Relaxed structures from a DFT study of these cases:
- bis(ethylcyclopentadienyl)ruthenium adsorbed on a full inhibitor layer of aniline (bound by aniline + OH* → C6H6N* + H2O; 4.2 per nm²) on Cu2O(100) with 5.6 bridging OH per nm² (a model of copper's native oxide)
- the reaction Ru(EtCp)2 → C14H17Ru* + H* (by C-H scission; Ru(EtCp)2 = bis(ethylcyclopentadienyl)ruthenium) at a full inhibitor layer of aniline (bound by aniline + OH* → C6H6N* + H2O; 4.2 per nm²) on Cu2O(100) with 5.6 bridging OH per nm² (a model of copper's native oxide)
- the reaction [C6H6N]* + Ru(EtCp)2 → EtCp* + [C6H6N]Ru(EtCp) (Ru(EtCp)2 = bis(ethylcyclopentadienyl)ruthenium) at a full inhibitor layer of aniline (bound by aniline + OH* → C6H6N* + H2O; 4.2 per nm²) on Cu2O(100) with 5.6 bridging OH per nm² (a model of copper's native oxide)
- bis(ethylcyclopentadienyl)ruthenium adsorbed on a full inhibitor layer of aniline (bound by aniline + OH* → C6H6N* + H2O; 4.2 per nm²), less one molecule per cell, on Cu2O(100) with 5.6 bridging OH per nm² (a model of copper's native oxide)
- the reaction Ru(EtCp)2 → C14H17Ru* + H* (by C-H scission, and then H2O leaves to the gas; Ru(EtCp)2 = bis(ethylcyclopentadienyl)ruthenium) at a full inhibitor layer of aniline (bound by aniline + OH* → C6H6N* + H2O; 4.2 per nm²), less one molecule per cell, on Cu2O(100) with 5.6 bridging OH per nm² (a model of copper's native oxide)
- the reaction [C6H6N]* + Ru(EtCp)2 → EtCp* + [C6H6N]Ru(EtCp) (Ru(EtCp)2 = bis(ethylcyclopentadienyl)ruthenium) at a full inhibitor layer of aniline (bound by aniline + OH* → C6H6N* + H2O; 4.2 per nm²), less one molecule per cell, on Cu2O(100) with 5.6 bridging OH per nm² (a model of copper's native oxide)

They can include metastable forms and reference structures, such as a clean host or a free molecule. Learned potentials proposed many of the starting structures, and made any amorphous part.

A slab (C50Cu64H64N6O34Ru), relaxed in r2SCAN+rVV10 with the first 56 atoms held:
219
Lattice="11.9648 0 0 0 11.9648 0 0 0 32.5" pbc="T T F"
H 2.984 0.804 6.008
H 8.967 0.816 6.012
H 5.975 3.802 6.002
H 11.955 3.81 6.005
H 2.991 6.791 6.003
H 8.97 6.787 6
H 5.982 9.79 6.003
H 11.963 9.783 6.015
O 5.976 2.989 6.521
O 11.957 2.994 6.521
O 2.989 5.976 6.522
O 8.971 5.975 6.521
O 5.98 8.975 6.521
O 11.962 8.967 6.53
O 2.984 11.954 6.526
O 8.966 11.963 6.525
Cu 1.565 0.014 7.71
Cu 4.402 0.014 7.711
Cu 7.549 0.019 7.711
Cu 10.384 0.017 7.71
Cu 1.411 3.013 7.706
Cu 4.558 3.011 7.706
Cu 7.394 3.013 7.707
Cu 10.54 3.014 7.707
Cu 1.57 6.001 7.707
Cu 4.406 5.999 7.708
Cu 7.552 5.999 7.706
Cu 10.388 6.001 7.708
Cu 1.416 8.988 7.714
Cu 4.563 8.997 7.707
Cu 7.397 8.995 7.708
Cu 10.542 8.988 7.713
O 5.975 0.001 8.656
O 2.984 2.989 8.651
O 8.967 2.991 8.653
O 5.98 5.982 8.652
O 11.962 5.983 8.652
O 2.992 8.972 8.655
O 8.968 8.971 8.656
O 11.957 11.963 8.655
Cu 2.983 1.487 9.713
Cu 5.978 1.505 9.71
Cu 8.969 1.488 9.714
Cu 11.959 1.503 9.708
Cu 2.985 4.491 9.708
Cu 5.98 4.481 9.716
Cu 8.97 4.493 9.71
Cu 11.96 4.482 9.714
Cu 2.989 7.469 9.715
Cu 5.978 7.486 9.708
Cu 8.969 7.469 9.718
Cu 11.961 7.485 9.71
Cu 2.986 10.476 9.71
Cu 5.977 10.463 9.717
Cu 8.969 10.476 9.71
Cu 11.958 10.46 9.715
O 0.036 2.994 10.79
O 5.994 2.995 10.795
O 2.987 5.975 10.804
O 8.974 5.976 10.806
O 0.014 8.972 10.786
O 5.996 8.973 10.783
O 2.975 11.957 10.781
O 8.935 11.958 10.779
Cu 1.474 0.074 11.834
Cu 7.443 0.093 11.847
Cu 10.438 0.076 11.826
Cu 7.51 3.024 11.839
Cu 1.522 8.911 11.843
Cu 7.513 8.912 11.827
Cu 4.46 0.086 11.857
Cu 1.54 3.024 11.851
Cu 4.51 3.016 11.881
Cu 10.51 3.029 11.863
Cu 4.503 5.937 11.865
Cu 1.509 5.973 11.917
Cu 7.491 5.954 11.912
Cu 10.486 5.955 11.871
Cu 4.514 8.919 11.871
Cu 10.492 8.92 11.871
O 5.95 0.215 12.912
O 11.932 0.198 12.876
O 3.017 2.993 12.948
O 9.006 3.011 12.911
O 3.009 8.812 12.921
O 8.988 8.816 12.923
O 5.979 5.946 12.976
O 11.961 5.993 12.982
Cu 6.152 10.493 13.643
Cu 0.105 10.487 13.652
Cu 2.95 1.331 13.769
Cu 9.009 1.367 13.763
Cu 0.016 7.647 13.848
Cu 6.065 7.606 13.824
Cu 3.066 10.438 13.785
Cu 9.116 10.45 13.773
Cu 0.249 1.7 13.92
Cu 6.307 1.707 13.946
Cu 3.117 4.563 13.927
Cu 9.065 4.562 13.917
Cu 3.229 7.239 13.882
Cu 9.152 7.232 13.884
Cu 0.195 4.425 13.958
Cu 6.202 4.39 13.972
N 6.424 9.102 14.901
O 9.05 11.89 14.927
N 0.331 9.132 14.957
O 2.953 11.862 14.952
H 7.427 9.14 15.098
N 0.542 3.048 15.205
N 3.514 5.898 15.191
N 9.426 5.888 15.198
H 1.325 9.189 15.187
N 6.573 3.046 15.252
H 4.516 5.767 15.342
H 10.432 5.774 15.344
H 1.541 3.143 15.399
H 4.082 2.191 15.484
H 7.559 3.173 15.481
H 9.81 11.895 15.527
H 9.998 2.251 15.592
H 3.705 11.869 15.562
H 1.053 6.807 15.716
H 6.922 6.686 15.762
H 10.011 8.137 15.905
H 4.079 8.245 15.855
C 5.724 9.603 16.035
C 11.545 9.614 16.07
C 4.538 2.421 16.447
C 11.827 2.967 16.448
C 10.341 9.017 16.444
C 4.483 9.087 16.407
C 10.512 2.503 16.519
C 5.845 2.914 16.46
C 2.891 5.989 16.462
C 8.82 5.982 16.478
H 7.222 11.087 16.472
H 0.964 11.209 16.498
C 7.512 6.444 16.643
C 1.605 6.514 16.606
C 0.029 10.733 16.787
C 6.264 10.669 16.77
H 4.574 5.17 17.522
H 10.573 5.288 17.513
C 9.591 9.521 17.501
C 3.781 9.633 17.476
H 2.852 1.757 17.571
C 3.848 2.183 17.623
C 0.51 3.309 17.64
H 1.515 3.718 17.607
C 3.586 5.608 17.614
C 9.565 5.677 17.621
C 9.881 2.326 17.74
C 6.419 3.233 17.696
H 7.411 3.672 17.73
H 2.821 9.2 17.745
H 8.877 1.918 17.763
H 8.667 9.025 17.779
C 5.557 11.21 17.832
C 11.236 11.238 17.834
C 1.049 6.705 17.864
C 6.988 6.659 17.912
H 0.061 7.146 17.943
H 5.984 7.059 18.012
C 10.029 10.643 18.193
C 4.31 10.7 18.193
H 5.97 0.091 18.372
H 11.584 0.148 18.368
C 4.436 2.462 18.854
C 10.541 2.633 18.925
C 5.717 3.005 18.875
C 11.834 3.141 18.862
C 3.018 5.78 18.869
C 9.033 5.877 18.887
C 1.755 6.346 19.008
C 7.746 6.38 19.045
H 9.447 11.047 19.014
H 3.773 11.127 19.031
H 1.888 0.767 19.444
H 1.847 10.026 19.53
H 3.579 5.47 19.744
H 3.902 2.259 19.775
H 6.189 3.253 19.82
H 0.397 3.415 19.769
H 9.639 5.638 19.753
H 10.054 2.481 19.881
H 1.319 6.492 19.989
H 7.339 6.559 20.033
H 11.376 8.366 20.032
C 1.47 0.159 20.232
C 1.452 10.696 20.279
H 3.711 8.623 20.452
H 5.444 8.925 20.493
H 4.825 7.329 20.909
H 5.281 11.273 20.95
C 4.63 8.4 20.997
C 11.221 8.332 21.113
H 10.332 8.929 21.331
C 0.796 0.641 21.396
H 11.014 7.297 21.397
C 0.782 10.285 21.472
H 1.35 8.248 21.637
H 0.634 1.676 21.654
C 0.479 8.874 21.857
C 4.729 11.36 21.874
Ru 2.551 11.459 21.999
H 4.569 1.614 22.147
C 0.376 11.474 22.16
C 4.35 0.619 22.506
C 4.512 8.81 22.459
C 4.262 10.269 22.678
H 3.709 8.245 22.943
H 0.319 8.819 22.937
H 5.435 8.536 22.988
H 11.805 11.504 23.097
C 3.644 0.297 23.705
C 3.591 10.838 23.808
H 3.227 1.003 24.407
H 3.124 10.275 24.604

A slab (C50Cu64H64N6O34Ru), relaxed in r2SCAN+rVV10 with the first 56 atoms held:
219
Lattice="11.9648 0 0 0 11.9648 0 0 0 32.5" pbc="T T F"
H 2.984 0.804 6.008
H 8.967 0.816 6.012
H 5.975 3.802 6.002
H 11.955 3.81 6.005
H 2.991 6.791 6.003
H 8.97 6.787 6
H 5.982 9.79 6.003
H 11.963 9.783 6.015
O 5.976 2.989 6.521
O 11.957 2.994 6.521
O 2.989 5.976 6.522
O 8.971 5.975 6.521
O 5.98 8.975 6.521
O 11.962 8.967 6.53
O 2.984 11.954 6.526
O 8.966 11.963 6.525
Cu 1.565 0.014 7.71
Cu 4.402 0.014 7.711
Cu 7.549 0.019 7.711
Cu 10.384 0.017 7.71
Cu 1.411 3.013 7.706
Cu 4.558 3.011 7.706
Cu 7.394 3.013 7.707
Cu 10.54 3.014 7.707
Cu 1.57 6.001 7.707
Cu 4.406 5.999 7.708
Cu 7.552 5.999 7.706
Cu 10.388 6.001 7.708
Cu 1.416 8.988 7.714
Cu 4.563 8.997 7.707
Cu 7.397 8.995 7.708
Cu 10.542 8.988 7.713
O 5.975 0.001 8.656
O 2.984 2.989 8.651
O 8.967 2.991 8.653
O 5.98 5.982 8.652
O 11.962 5.983 8.652
O 2.992 8.972 8.655
O 8.968 8.971 8.656
O 11.957 11.963 8.655
Cu 2.983 1.487 9.713
Cu 5.978 1.505 9.71
Cu 8.969 1.488 9.714
Cu 11.959 1.503 9.708
Cu 2.985 4.491 9.708
Cu 5.98 4.481 9.716
Cu 8.97 4.493 9.71
Cu 11.96 4.482 9.714
Cu 2.989 7.469 9.715
Cu 5.978 7.486 9.708
Cu 8.969 7.469 9.718
Cu 11.961 7.485 9.71
Cu 2.986 10.476 9.71
Cu 5.977 10.463 9.717
Cu 8.969 10.476 9.71
Cu 11.958 10.46 9.715
O 0.03 2.993 10.789
O 5.995 2.995 10.793
O 2.998 5.974 10.803
O 8.975 5.977 10.806
O 0.006 8.972 10.786
O 6.001 8.973 10.784
O 2.96 11.957 10.78
O 8.945 11.958 10.78
Cu 1.465 0.064 11.844
Cu 4.454 0.072 11.844
Cu 7.447 0.076 11.839
Cu 10.438 0.063 11.843
Cu 1.534 3.005 11.849
Cu 7.509 3.026 11.838
Cu 1.521 8.911 11.831
Cu 7.505 8.92 11.845
Cu 4.514 3.005 11.88
Cu 10.508 3.02 11.864
Cu 4.514 5.947 11.863
Cu 10.491 5.945 11.866
Cu 1.516 5.956 11.91
Cu 7.495 5.971 11.918
Cu 4.515 8.923 11.866
Cu 10.493 8.924 11.882
O 5.948 0.199 12.894
O 11.929 0.166 12.898
O 3.016 2.96 12.938
O 9.004 3.009 12.911
O 3.007 8.814 12.911
O 8.986 8.825 12.931
O 0.005 5.959 12.975
O 5.984 5.986 12.983
Cu 0.156 10.447 13.648
Cu 6.095 10.495 13.677
Cu 2.972 1.311 13.783
Cu 8.984 1.369 13.766
Cu 0.069 7.608 13.845
Cu 6.015 7.644 13.847
Cu 3.088 10.437 13.784
Cu 9.067 10.456 13.787
Cu 0.255 1.671 13.933
Cu 6.275 1.703 13.92
Cu 3.124 4.529 13.91
Cu 9.076 4.565 13.906
Cu 3.206 7.233 13.866
Cu 9.182 7.232 13.868
Cu 0.21 4.389 13.952
Cu 6.191 4.409 13.952
O 8.97 11.898 14.934
N 0.4 9.089 14.952
N 6.339 9.128 14.961
O 2.995 11.848 14.971
N 0.557 3.022 15.214
N 6.561 3.046 15.214
N 3.514 5.879 15.154
N 9.468 5.889 15.178
H 1.392 9.146 15.191
H 7.339 9.177 15.167
H 4.523 5.774 15.285
H 10.473 5.764 15.316
H 1.556 3.114 15.403
H 7.555 3.164 15.417
H 4.088 2.152 15.553
H 10.003 2.255 15.616
H 3.763 11.852 15.561
H 9.704 11.897 15.566
H 1.029 6.693 15.749
H 6.971 6.704 15.745
H 10.036 8.16 15.84
H 4.009 8.202 15.882
C 11.596 9.606 16.032
C 5.624 9.585 16.106
C 5.871 2.931 16.447
C 2.924 5.959 16.443
C 10.359 9.053 16.362
C 4.574 2.415 16.492
C 10.521 2.517 16.538
C 11.846 2.955 16.459
C 8.874 6.009 16.459
C 4.398 9.029 16.466
H 1.046 11.165 16.492
C 1.624 6.437 16.623
C 7.57 6.484 16.626
H 7.081 11.097 16.586
C 0.082 10.729 16.744
C 6.139 10.638 16.878
C 9.56 9.626 17.344
H 4.677 5.234 17.451
H 10.63 5.323 17.491
C 0.539 3.295 17.646
H 1.553 3.68 17.606
H 7.467 3.748 17.639
C 3.675 5.631 17.573
C 9.628 5.725 17.601
H 8.605 9.172 17.588
C 3.698 9.499 17.573
H 2.934 1.768 17.7
C 3.926 2.206 17.699
C 6.482 3.292 17.652
C 11.245 11.299 17.724
H 8.873 1.997 17.793
C 9.888 2.377 17.762
H 2.759 9.027 17.843
C 1.114 6.639 17.898
C 7.059 6.728 17.894
H 0.12 7.055 18.012
H 6.058 7.132 17.994
C 9.99 10.764 18.014
C 5.438 11.105 17.98
H 11.598 0.209 18.259
C 4.212 10.542 18.334
H 5.841 11.933 18.553
C 3.154 5.819 18.847
H 9.359 11.219 18.766
C 4.551 2.535 18.897
C 10.552 2.697 18.942
C 5.827 3.089 18.862
C 11.861 3.165 18.871
C 9.11 5.956 18.867
C 1.877 6.337 19.022
C 7.828 6.473 19.026
H 3.666 10.917 19.192
H 1.143 10.008 19.286
H 10.829 8.624 19.624
H 3.765 5.565 19.706
H 9.723 5.732 19.732
H 4.047 2.37 19.842
H 0.428 3.445 19.774
H 6.324 3.378 19.782
H 10.057 2.594 19.9
H 1.483 6.521 20.014
H 7.431 6.672 20.014
C 0.883 9.43 20.159
C 11.636 8.697 20.339
H 9.954 0.18 20.591
H 8.671 9.517 20.669
H 7.793 11.047 20.662
C 7.978 10.139 21.24
C 1.676 9.262 21.333
H 7.027 9.611 21.324
H 0.392 1.092 21.354
H 2.653 9.687 21.507
C 10.43 11.935 21.536
C 11.669 8.068 21.625
H 10.829 6.129 21.805
H 9.655 7.428 21.758
C 11.71 0.457 21.941
Ru 11.763 10.241 21.866
C 10.627 7.144 22.174
C 0.951 8.427 22.238
C 8.548 10.464 22.617
C 9.893 11.122 22.586
H 7.848 11.12 23.15
H 1.287 8.12 23.216
H 8.618 9.551 23.215
C 0.012 11.916 23.249
C 10.859 11.119 23.644
C 10.556 7.111 23.695
H 0.897 0.14 23.836
H 9.745 6.466 24.034
H 11.483 6.729 24.127
H 10.394 8.114 24.093
H 10.752 10.604 24.588

A slab (C50Cu64H64N6O34Ru), relaxed in r2SCAN+rVV10 with the first 56 atoms held:
219
Lattice="11.9648 0 0 0 11.9648 0 0 0 32.5" pbc="T T F"
H 2.984 0.804 6.008
H 8.967 0.816 6.012
H 5.975 3.802 6.002
H 11.955 3.81 6.005
H 2.991 6.791 6.003
H 8.97 6.787 6
H 5.982 9.79 6.003
H 11.963 9.783 6.015
O 5.976 2.989 6.521
O 11.957 2.994 6.521
O 2.989 5.976 6.522
O 8.971 5.975 6.521
O 5.98 8.975 6.521
O 11.962 8.967 6.53
O 2.984 11.954 6.526
O 8.966 11.963 6.525
Cu 1.565 0.014 7.71
Cu 4.402 0.014 7.711
Cu 7.549 0.019 7.711
Cu 10.384 0.017 7.71
Cu 1.411 3.013 7.706
Cu 4.558 3.011 7.706
Cu 7.394 3.013 7.707
Cu 10.54 3.014 7.707
Cu 1.57 6.001 7.707
Cu 4.406 5.999 7.708
Cu 7.552 5.999 7.706
Cu 10.388 6.001 7.708
Cu 1.416 8.988 7.714
Cu 4.563 8.997 7.707
Cu 7.397 8.995 7.708
Cu 10.542 8.988 7.713
O 5.975 0.001 8.656
O 2.984 2.989 8.651
O 8.967 2.991 8.653
O 5.98 5.982 8.652
O 11.962 5.983 8.652
O 2.992 8.972 8.655
O 8.968 8.971 8.656
O 11.957 11.963 8.655
Cu 2.983 1.487 9.713
Cu 5.978 1.505 9.71
Cu 8.969 1.488 9.714
Cu 11.959 1.503 9.708
Cu 2.985 4.491 9.708
Cu 5.98 4.481 9.716
Cu 8.97 4.493 9.71
Cu 11.96 4.482 9.714
Cu 2.989 7.469 9.715
Cu 5.978 7.486 9.708
Cu 8.969 7.469 9.718
Cu 11.961 7.485 9.71
Cu 2.986 10.476 9.71
Cu 5.977 10.463 9.717
Cu 8.969 10.476 9.71
Cu 11.958 10.46 9.715
O 0.035 2.994 10.789
O 5.993 2.994 10.795
O 2.982 5.976 10.803
O 8.978 5.976 10.806
O 0.021 8.973 10.786
O 5.997 8.973 10.782
O 2.979 11.957 10.781
O 8.94 11.958 10.779
Cu 1.478 0.075 11.834
Cu 7.447 0.091 11.844
Cu 10.445 0.074 11.824
Cu 7.509 3.022 11.84
Cu 1.527 8.918 11.846
Cu 7.516 8.908 11.822
Cu 4.463 0.085 11.857
Cu 1.538 3.028 11.851
Cu 4.509 3.019 11.879
Cu 10.511 3.026 11.865
Cu 4.495 5.931 11.865
Cu 7.492 5.948 11.909
Cu 1.508 5.974 11.921
Cu 10.49 5.952 11.871
Cu 4.516 8.924 11.874
Cu 10.498 8.918 11.868
O 5.955 0.209 12.911
O 11.938 0.199 12.876
O 3.017 3.005 12.946
O 9.006 3.006 12.911
O 3.013 8.82 12.926
O 8.992 8.805 12.916
O 5.976 5.933 12.968
O 11.963 5.995 12.987
Cu 6.154 10.476 13.622
Cu 0.102 10.491 13.659
Cu 2.958 1.344 13.771
Cu 9.013 1.361 13.76
Cu 6.058 7.591 13.815
Cu 3.073 10.445 13.791
Cu 9.123 10.441 13.763
Cu 0.253 1.701 13.918
Cu 6.307 1.701 13.947
Cu 3.1 4.575 13.927
Cu 9.074 4.557 13.917
Cu 3.223 7.247 13.89
Cu 9.163 7.222 13.879
Cu 0.02 7.65 13.851
Cu 0.198 4.424 13.96
Cu 6.212 4.385 13.97
N 6.432 9.087 14.883
O 9.06 11.879 14.919
N 0.33 9.137 14.962
O 2.959 11.875 14.95
H 7.435 9.126 15.074
N 0.544 3.047 15.208
N 6.582 3.041 15.25
N 3.497 5.905 15.198
N 9.442 5.882 15.196
H 1.325 9.195 15.19
H 4.498 5.767 15.35
H 10.447 5.77 15.343
H 1.541 3.144 15.403
H 4.08 2.218 15.497
H 7.57 3.161 15.475
H 9.82 11.882 15.519
H 10.011 2.216 15.596
H 3.704 11.882 15.569
H 1.035 6.816 15.73
H 6.934 6.675 15.755
H 4.107 8.226 15.883
H 9.993 8.156 15.88
C 5.735 9.609 16.009
C 11.547 9.608 16.08
C 10.333 9.022 16.437
C 4.503 9.091 16.404
H 7.223 11.12 16.391
C 4.543 2.452 16.456
C 10.519 2.481 16.522
C 5.856 2.926 16.461
C 11.829 2.961 16.451
C 2.877 6.001 16.471
C 8.834 5.98 16.475
H 0.984 11.178 16.544
C 7.526 6.441 16.637
C 1.592 6.527 16.618
C 6.268 10.705 16.705
C 0.043 10.706 16.822
H 4.564 5.186 17.528
H 10.589 5.296 17.514
C 9.584 9.516 17.499
C 3.8 9.664 17.459
H 2.849 1.828 17.591
C 3.853 2.236 17.637
C 0.505 3.317 17.642
H 1.504 3.74 17.609
C 3.576 5.624 17.622
C 9.581 5.684 17.62
C 9.889 2.3 17.743
C 6.44 3.247 17.692
H 7.439 3.668 17.72
H 2.848 9.229 17.747
H 8.889 1.882 17.766
H 8.651 9.028 17.763
C 5.559 11.273 17.751
C 1.041 6.725 17.878
C 7.001 6.659 17.904
C 11.252 11.202 17.876
H 5.996 7.057 17.999
H 0.055 7.168 17.961
C 4.317 10.764 18.132
C 10.035 10.616 18.218
H 5.969 0.173 18.264
H 11.612 0.094 18.431
C 4.447 2.521 18.863
C 10.543 2.622 18.928
C 5.739 3.039 18.876
C 11.831 3.143 18.864
C 3.014 5.803 18.879
C 9.049 5.892 18.885
C 1.751 6.368 19.02
C 7.761 6.394 19.039
H 9.452 11.011 19.042
H 3.787 11.208 18.965
H 1.985 0.773 19.426
H 1.863 10.034 19.525
H 3.912 2.34 19.789
H 6.215 3.292 19.817
H 0.39 3.422 19.771
H 3.578 5.498 19.753
H 9.657 5.663 19.753
H 10.056 2.469 19.884
H 1.32 6.521 20.002
H 7.355 6.577 20.027
C 1.614 0.18 20.249
H 11.414 8.477 20.186
H 5.722 9.888 20.192
H 5.048 7.502 20.334
C 1.556 10.717 20.303
H 3.629 8.549 20.395
H 5.386 0.44 20.881
C 4.534 8.258 20.931
C 5.431 9.467 21.158
C 11.316 8.447 21.274
C 1.058 0.686 21.465
H 10.469 9.083 21.54
C 0.973 10.33 21.55
H 11.076 7.422 21.569
H 6.362 9.144 21.642
H 0.962 1.727 21.735
H 1.465 8.27 21.684
C 4.937 11.957 21.757
H 4.233 7.795 21.874
Ru 2.814 11.456 21.924
C 0.636 8.931 21.952
C 4.827 10.55 21.997
C 0.665 11.533 22.264
C 4.363 0.694 22.861
H 4.294 1.767 22.971
H 0.531 8.88 23.04
H 0.222 11.579 23.249
C 4.165 10.391 23.258
H 3.924 9.449 23.729
C 3.886 11.687 23.794
H 3.392 11.894 24.731

A slab (C44Cu64H59N5O35Ru), relaxed in r2SCAN+rVV10 with the first 56 atoms held:
208
Lattice="11.9648 0 0 0 11.9648 0 0 0 32.5" pbc="T T F"
H 2.984 0.804 6.008
H 8.967 0.816 6.012
H 5.975 3.802 6.002
H 11.955 3.81 6.005
H 2.991 6.791 6.003
H 8.97 6.787 6
H 5.982 9.79 6.003
H 11.963 9.783 6.015
O 5.976 2.989 6.521
O 11.957 2.994 6.521
O 2.989 5.976 6.522
O 8.971 5.975 6.521
O 5.98 8.975 6.521
O 11.962 8.967 6.53
O 2.984 11.954 6.526
O 8.966 11.963 6.525
Cu 1.565 0.014 7.71
Cu 4.402 0.014 7.711
Cu 7.549 0.019 7.711
Cu 10.384 0.017 7.71
Cu 1.411 3.013 7.706
Cu 4.558 3.011 7.706
Cu 7.394 3.013 7.707
Cu 10.54 3.014 7.707
Cu 1.57 6.001 7.707
Cu 4.406 5.999 7.708
Cu 7.552 5.999 7.706
Cu 10.388 6.001 7.708
Cu 1.416 8.988 7.714
Cu 4.563 8.997 7.707
Cu 7.397 8.995 7.708
Cu 10.542 8.988 7.713
O 5.975 0.001 8.656
O 2.984 2.989 8.651
O 8.967 2.991 8.653
O 5.98 5.982 8.652
O 11.962 5.983 8.652
O 2.992 8.972 8.655
O 8.968 8.971 8.656
O 11.957 11.963 8.655
Cu 2.983 1.487 9.713
Cu 5.978 1.505 9.71
Cu 8.969 1.488 9.714
Cu 11.959 1.503 9.708
Cu 2.985 4.491 9.708
Cu 5.98 4.481 9.716
Cu 8.97 4.493 9.71
Cu 11.96 4.482 9.714
Cu 2.989 7.469 9.715
Cu 5.978 7.486 9.708
Cu 8.969 7.469 9.718
Cu 11.961 7.485 9.71
Cu 2.986 10.476 9.71
Cu 5.977 10.463 9.717
Cu 8.969 10.476 9.71
Cu 11.958 10.46 9.715
O 6.01 2.994 10.785
O 11.948 2.994 10.791
O 2.954 5.975 10.802
O 9.019 5.977 10.803
O 0.019 8.971 10.789
O 5.999 8.972 10.79
O 2.951 11.959 10.781
O 8.968 11.959 10.78
Cu 4.46 0.024 11.823
Cu 7.467 0.037 11.832
Cu 1.496 2.992 11.835
Cu 4.518 3.007 11.85
Cu 7.511 3.013 11.845
Cu 4.487 5.981 11.832
Cu 1.527 8.942 11.848
Cu 7.516 8.935 11.842
Cu 1.462 0.081 11.851
Cu 10.439 0.076 11.871
Cu 10.472 3.015 11.885
Cu 10.502 5.947 11.906
Cu 1.488 5.964 11.936
Cu 7.52 6.002 11.878
Cu 4.513 8.945 11.883
Cu 10.511 8.943 11.893
O 5.959 0.104 12.871
O 11.934 0.195 12.916
O 3.005 2.966 12.882
O 5.989 6.047 12.907
O 3.006 8.868 12.94
O 9.001 8.858 12.934
O 8.979 2.996 12.95
O 11.961 5.963 13.036
Cu 6.121 10.413 13.683
Cu 0.172 10.474 13.655
Cu 3.132 1.406 13.847
Cu 8.879 1.367 13.813
Cu 6.152 4.453 13.823
Cu 3.157 7.246 13.84
Cu 3.155 10.496 13.806
Cu 9.009 10.484 13.809
Cu 6.078 1.646 13.866
Cu 3.079 4.529 13.858
Cu 8.953 4.565 13.935
Cu 9.133 7.267 13.888
Cu 0.088 7.623 13.885
Cu 6.067 7.643 13.86
Cu 0.294 1.681 13.959
Cu 0.273 4.393 13.994
N 0.436 9.122 14.961
N 6.35 9.086 15.019
O 3.147 11.927 14.986
O 8.846 11.903 14.986
O 6.176 3.066 15.054
N 3.486 5.867 15.103
N 0.607 3.016 15.248
H 4.498 5.753 15.196
N 9.388 5.902 15.181
H 1.434 9.18 15.17
H 10.396 5.763 15.283
H 7.333 9.163 15.284
H 10 2.437 15.524
H 1.603 3.069 15.465
H 7.034 3.066 15.501
H 3.911 11.893 15.58
H 9.572 11.919 15.627
H 1.031 6.685 15.827
H 4.022 8.087 15.838
H 6.855 6.545 15.854
H 10.051 8.281 15.906
C 5.542 9.564 16.087
C 11.671 9.669 16.056
C 2.949 5.918 16.414
C 4.318 8.969 16.392
C 10.429 9.155 16.426
H 1.172 11.2 16.448
C 10.489 2.648 16.474
C 11.849 2.971 16.466
C 8.855 6.074 16.484
H 6.895 11.161 16.595
C 1.665 6.405 16.665
C 7.53 6.46 16.703
C 0.213 10.783 16.745
C 5.947 10.682 16.83
H 4.746 5.156 17.324
H 10.711 5.579 17.441
C 3.502 9.476 17.396
C 3.755 5.565 17.502
C 9.697 9.74 17.455
H 6.143 2.276 17.596
H 8.727 2.304 17.647
C 9.698 5.939 17.591
H 2.562 8.983 17.617
C 9.778 2.577 17.661
C 0.517 3.233 17.687
H 1.568 3.508 17.701
H 8.74 9.31 17.736
C 5.126 11.189 17.828
C 11.441 11.367 17.765
C 1.226 6.604 17.967
C 7.093 6.798 17.978
H 0.245 7.034 18.134
H 6.07 7.132 18.116
C 3.897 10.597 18.114
C 10.194 10.853 18.123
H 11.831 0.279 18.271
H 5.457 0.082 18.399
C 5.857 2.662 18.564
C 3.311 5.766 18.801
H 3.842 1.739 18.86
C 10.408 2.847 18.872
C 11.76 3.174 18.874
C 9.257 6.268 18.864
H 3.261 11.006 18.892
H 9.627 11.317 18.919
C 2.049 6.297 19.045
H 7.567 3.992 19.135
C 7.959 6.725 19.065
C 4.626 2.383 19.232
C 6.604 3.568 19.375
H 7.434 11.184 19.469
H 3.973 5.517 19.621
H 9.94 6.17 19.701
H 9.841 2.825 19.795
H 0.299 3.401 19.808
H 1.713 6.477 20.059
H 7.619 7.005 20.055
C 7.25 11.722 20.387
H 2.154 1.704 20.501
Ru 6.283 1.72 20.501
C 4.602 3.103 20.469
C 5.831 3.841 20.546
H 9.116 0.954 20.663
C 8.137 0.677 21.022
H 5.213 11.004 20.969
H 2.828 4.014 21.179
C 6.07 11.625 21.184
C 3.467 3.159 21.442
H 6.114 4.499 21.355
C 2.616 1.895 21.472
H 3.226 1.026 21.728
H 8.626 3.687 21.854
C 7.513 1.162 22.217
H 1.813 1.983 22.206
H 9.96 2.589 22.217
C 6.233 0.523 22.311
H 3.864 3.369 22.439
C 9.093 3.097 22.645
H 5.52 0.671 23.109
C 8.101 2.097 23.227
H 9.458 3.777 23.416
H 7.286 2.629 23.726
H 8.599 1.504 24.004
